Relaxed structures from a DFT study of these cases:
- the reaction Hf(CF3COO)* + CF3COOH(g) → Hf(CF3COO)2* + H* (on O) at a top Hf atom (originally bonded to 6 O) on bare monoclinic HfO2(-111)
- a top Hf atom (originally bonded to 6 O) carrying 1 CF3COO (the surface has 1 H on its O atoms) on bare monoclinic HfO2(-111)
- a top Hf atom (originally bonded to 6 O) carrying 2 CF3COO (the surface has 2 H on its O atoms) on bare monoclinic HfO2(-111)

They can include metastable forms and reference structures, such as a clean host or a free molecule. Learned potentials proposed many of the starting structures, and made any amorphous part.

A slab (C4F6H2Hf36O76), relaxed in r2SCAN+rVV10 with the first 36 atoms held:
124
Lattice="11.8704 0 0 -4.9449 11.0328 0 0 0 27.5" pbc="T T F"
O 7.925 3.174 6
O 2.319 6.852 6
O -3.286 10.529 6
O 10.59 0.415 6.448
O 4.985 4.093 6.448
O -0.62 7.771 6.448
O 4.385 0.5 6.553
O -1.22 4.177 6.553
O 5.045 7.855 6.553
O 8.164 0.628 6.949
Hf 9.442 2.306 6.904
O 2.559 4.306 6.949
Hf 3.837 5.984 6.904
O -3.046 7.983 6.949
Hf -1.768 9.662 6.904
O 1.771 1.988 7.136
O 8.036 5.665 7.136
O 2.431 9.343 7.136
Hf 3.791 2.556 7.16
Hf -1.815 6.234 7.16
Hf 4.451 9.911 7.16
Hf 6.25 0.095 7.445
Hf 0.579 0.316 7.425
Hf 0.645 3.773 7.445
Hf 6.844 3.994 7.425
Hf 6.91 7.45 7.445
Hf 1.239 7.671 7.425
O 5.826 2.099 7.943
O 0.221 5.776 7.943
O 6.486 9.454 7.943
O -0.571 2.208 8.154
O 5.695 5.886 8.154
O 0.089 9.564 8.154
O 8.513 3.061 8.492
O 2.908 6.738 8.492
O -2.697 10.416 8.492
O 3.732 2.889 9.12
O -1.884 6.539 9.136
O 4.391 10.245 9.134
O 6.638 0.168 9.496
O 1.018 3.855 9.507
O 7.305 7.522 9.504
O 0.231 0.275 9.742
O 6.497 3.945 9.727
O 0.89 7.624 9.72
Hf 5.506 2.018 10.039
Hf 6.148 9.388 10.027
Hf -0.139 5.709 10.057
O 4.224 0.434 10.216
O 4.886 7.788 10.206
Hf -0.294 2.259 10.338
O -1.389 4.095 10.275
Hf 5.981 5.922 10.265
Hf 0.379 9.591 10.27
Hf 8.529 3.476 10.499
O 4.044 5.365 10.55
Hf 2.933 7.229 10.478
O -1.581 9.036 10.529
Hf -2.669 10.884 10.469
O 9.645 1.657 10.557
Hf 2.777 3.779 10.708
Hf 8.358 0.086 10.766
Hf -2.806 7.439 10.76
O 1.772 1.84 11.047
O 8.029 5.475 11.074
O 2.425 9.195 11.053
O 7.226 1.911 11.277
O 1.637 5.612 11.253
O -3.984 9.281 11.27
O 4.512 2.933 11.59
O -1.067 6.621 11.641
O 5.18 10.241 11.64
O 6.009 6.372 12.308
O 0.354 9.971 12.283
O -0.266 2.628 12.398
O 3.255 7.233 12.589
O -2.393 10.941 12.591
O 8.802 3.511 12.654
O 2.446 3.663 12.812
O -3.212 7.351 12.828
O 3.071 11.031 12.857
Hf 1.467 1.697 13.218
Hf 7.729 5.361 13.201
Hf 1.983 5.66 13.302
Hf 2.051 9.142 13.348
Hf -3.612 9.332 13.324
Hf 7.629 1.967 13.502
O 5.613 1.441 13.56
Hf 4.461 3.189 13.557
O 6.444 3.801 13.646
O 0.927 7.44 13.633
Hf 5.149 10.555 13.606
O 0.255 0.074 13.671
O 0.1 5.064 13.685
Hf -1.117 6.942 13.716
Hf 4.972 7.161 13.805
O 6.364 8.749 13.844
Hf -0.539 10.826 13.852
Hf -1.294 3.524 14.031
O 9.651 1.48 14.119
O -2.349 5.384 14.114
O 3.872 5.312 14.235
O -1.76 8.985 14.203
O 3.246 1.678 14.333
O 3.926 8.998 14.306
O 0.442 2.534 14.846
O 0.986 9.99 14.76
O 6.603 6.244 14.862
O 8.589 3.471 15.49
H 6.464 5.604 15.569
O 7.241 1.723 15.681
H 0.741 2.742 15.733
O -0.755 6.612 15.85
C 7.841 2.715 16.148
O -0.854 4.36 16.116
C -0.704 5.537 16.497
F 6.583 4.14 17.495
C 7.518 3.154 17.587
C -0.307 5.721 17.982
F 1.022 5.957 18.036
F 8.581 3.659 18.204
F 7.008 2.176 18.323
F -0.934 6.758 18.536
F -0.557 4.635 18.712

A slab (C4F6H2Hf36O76), relaxed in r2SCAN+rVV10 with the first 36 atoms held:
124
Lattice="11.8704 0 0 -4.9449 11.0328 0 0 0 27.5" pbc="T T F"
O 7.925 3.174 6
O 2.319 6.852 6
O -3.286 10.529 6
O 10.59 0.415 6.448
O 4.985 4.093 6.448
O -0.62 7.771 6.448
O 4.385 0.5 6.553
O -1.22 4.177 6.553
O 5.045 7.855 6.553
O 8.164 0.628 6.949
Hf 9.442 2.306 6.904
O 2.559 4.306 6.949
Hf 3.837 5.984 6.904
O -3.046 7.983 6.949
Hf -1.768 9.662 6.904
O 1.771 1.988 7.136
O 8.036 5.665 7.136
O 2.431 9.343 7.136
Hf 3.791 2.556 7.16
Hf -1.815 6.234 7.16
Hf 4.451 9.911 7.16
Hf 6.25 0.095 7.445
Hf 0.579 0.316 7.425
Hf 0.645 3.773 7.445
Hf 6.844 3.994 7.425
Hf 6.91 7.45 7.445
Hf 1.239 7.671 7.425
O 5.826 2.099 7.943
O 0.221 5.776 7.943
O 6.486 9.454 7.943
O -0.571 2.208 8.154
O 5.695 5.886 8.154
O 0.089 9.564 8.154
O 8.513 3.061 8.492
O 2.908 6.738 8.492
O -2.697 10.416 8.492
O 3.735 2.893 9.119
O -1.882 6.545 9.135
O 4.39 10.246 9.136
O 6.641 0.17 9.497
O 1.018 3.856 9.506
O 7.304 7.524 9.503
O 0.231 0.275 9.742
O 6.495 3.944 9.73
O 0.89 7.626 9.72
Hf 5.507 2.018 10.04
Hf 6.146 9.389 10.025
Hf -0.14 5.709 10.055
O 4.223 0.433 10.203
O 4.886 7.786 10.203
Hf -0.294 2.261 10.335
O -1.391 4.096 10.265
Hf 5.979 5.923 10.266
Hf 0.379 9.594 10.27
Hf 8.529 3.475 10.5
Hf 2.932 7.231 10.478
O -1.578 9.037 10.537
Hf -2.667 10.886 10.468
O 9.647 1.655 10.559
O 4.046 5.363 10.556
Hf 2.777 3.778 10.706
Hf 8.358 0.088 10.774
Hf -2.806 7.441 10.757
O 1.773 1.841 11.042
O 8.028 5.478 11.068
O 2.424 9.198 11.055
O 1.636 5.615 11.25
O 7.225 1.91 11.285
O -3.985 9.282 11.269
O 4.499 2.91 11.594
O -1.072 6.615 11.642
O 5.179 10.23 11.647
O 6.004 6.379 12.312
O 0.362 10 12.282
O -0.255 2.645 12.388
O 8.822 3.517 12.643
O 3.253 7.238 12.587
O -2.383 10.946 12.588
O 2.443 3.67 12.81
O -3.209 7.357 12.827
O 8.018 0.005 12.867
Hf 1.472 1.704 13.212
Hf 7.73 5.357 13.191
Hf 1.981 5.668 13.295
Hf 2.052 9.149 13.348
Hf -3.607 9.34 13.318
Hf 7.631 1.985 13.516
O 0.259 0.081 13.648
O 5.623 1.458 13.62
Hf 4.459 3.204 13.559
O 6.436 3.81 13.567
O 0.921 7.447 13.626
Hf 5.156 10.558 13.609
O 0.092 5.076 13.686
Hf -1.118 6.941 13.715
Hf 4.973 7.161 13.814
O 6.385 8.758 13.914
Hf -0.535 10.835 13.856
Hf -1.291 3.528 14.019
O 9.684 1.476 14.092
O -2.366 5.391 14.133
O 3.87 5.321 14.222
O -1.765 8.991 14.21
O 3.242 1.684 14.331
O 3.931 8.99 14.301
O 0.445 2.545 14.839
O 0.98 9.98 14.761
O 6.605 6.203 14.857
O 8.56 3.371 15.383
H 7.094 6.67 15.54
O 7.359 1.565 15.723
H 0.727 2.713 15.74
O -0.788 6.608 15.861
C 8.059 2.505 16.146
O -0.899 4.355 16.117
C -0.797 5.533 16.512
C 8.376 2.602 17.649
F 9.568 2.023 17.87
F 8.448 3.877 18.041
C -0.65 5.734 18.041
F 0.436 6.472 18.31
F 7.461 1.981 18.387
F -1.724 6.384 18.517
F -0.537 4.578 18.693

A slab (C4F6H2Hf36O76), relaxed in r2SCAN+rVV10 with the first 36 atoms held:
124
Lattice="11.8704 0 0 -4.9449 11.0328 0 0 0 27.5" pbc="T T F"
O 7.925 3.174 6
O 2.319 6.852 6
O -3.286 10.529 6
O 10.59 0.415 6.448
O 4.985 4.093 6.448
O -0.62 7.771 6.448
O 4.385 0.5 6.553
O -1.22 4.177 6.553
O 5.045 7.855 6.553
O 8.164 0.628 6.949
Hf 9.442 2.306 6.904
O 2.559 4.306 6.949
Hf 3.837 5.984 6.904
O -3.046 7.983 6.949
Hf -1.768 9.662 6.904
O 1.771 1.988 7.136
O 8.036 5.665 7.136
O 2.431 9.343 7.136
Hf 3.791 2.556 7.16
Hf -1.815 6.234 7.16
Hf 4.451 9.911 7.16
Hf 6.25 0.095 7.445
Hf 0.579 0.316 7.425
Hf 0.645 3.773 7.445
Hf 6.844 3.994 7.425
Hf 6.91 7.45 7.445
Hf 1.239 7.671 7.425
O 5.826 2.099 7.943
O 0.221 5.776 7.943
O 6.486 9.454 7.943
O -0.571 2.208 8.154
O 5.695 5.886 8.154
O 0.089 9.564 8.154
O 8.513 3.061 8.492
O 2.908 6.738 8.492
O -2.697 10.416 8.492
O 3.731 2.911 9.126
O -1.877 6.538 9.129
O 4.398 10.262 9.132
O 6.641 0.175 9.503
O 1.032 3.85 9.513
O 7.293 7.535 9.493
O 0.233 0.277 9.734
O 6.494 3.949 9.726
O 0.885 7.613 9.732
Hf -0.101 5.689 10.042
Hf 6.136 9.385 10.025
Hf 5.468 2.043 10.074
O 4.221 0.415 10.183
O 4.86 7.796 10.185
Hf -0.284 2.254 10.315
O -1.381 4.101 10.279
Hf 5.972 5.926 10.262
Hf 0.386 9.602 10.266
Hf 8.525 3.496 10.477
Hf 2.913 7.215 10.499
O -1.575 9.028 10.533
Hf -2.662 10.873 10.457
O 9.649 1.671 10.564
O 4.052 5.375 10.6
Hf -2.833 7.453 10.715
Hf 8.356 0.088 10.761
Hf 2.821 3.765 10.786
O 1.787 1.824 11.049
O 8.033 5.497 11.043
O 2.42 9.2 11.033
O 7.247 1.924 11.279
O 1.619 5.592 11.308
O -3.993 9.287 11.269
O 4.47 2.841 11.633
O -1.085 6.622 11.612
O 5.188 10.241 11.648
O 6.061 6.524 12.255
O 0.375 10.019 12.291
O -0.228 2.59 12.384
O 8.87 3.589 12.639
O 3.158 7.288 12.618
O -2.374 10.918 12.571
O -3.191 7.37 12.797
O 3.053 11.028 12.848
O 2.424 3.653 12.89
Hf 1.552 1.675 13.167
Hf 7.69 5.419 13.188
O 6.46 3.831 13.263
Hf 2.048 9.136 13.347
Hf -3.6 9.352 13.332
Hf 7.601 1.998 13.422
Hf 1.957 5.647 13.418
O -0.045 5.089 13.646
Hf -1.164 6.915 13.578
Hf 5.166 10.574 13.602
O 0.287 0.131 13.724
O 0.86 7.426 13.731
O 5.706 1.462 13.813
Hf 4.497 3.272 13.82
Hf -1.335 3.522 13.848
Hf 4.963 7.199 13.762
O 6.403 8.785 13.895
Hf -0.517 10.837 13.885
O 9.648 1.503 14.029
O 3.937 5.405 14.058
O -1.752 8.964 14.21
O 3.243 1.597 14.319
O -2.418 5.428 14.262
O 3.938 9.036 14.292
O 6.47 6.117 14.831
O 0.989 9.959 14.785
O 0.618 2.759 14.954
H 6.084 5.348 15.308
O 7.828 2.782 15.485
O 1.799 4.609 15.479
C 1.306 3.514 15.74
O 5.013 3.627 15.708
O 9.945 3.374 15.95
H 5.547 3.038 16.246
C 8.785 3.036 16.257
F 1.907 1.671 17.104
C 1.498 2.943 17.168
C 8.51 2.872 17.767
F 0.322 2.97 17.813
F 2.379 3.646 17.861
F 7.209 2.997 18.042
F 8.901 1.642 18.138
F 9.184 3.764 18.486
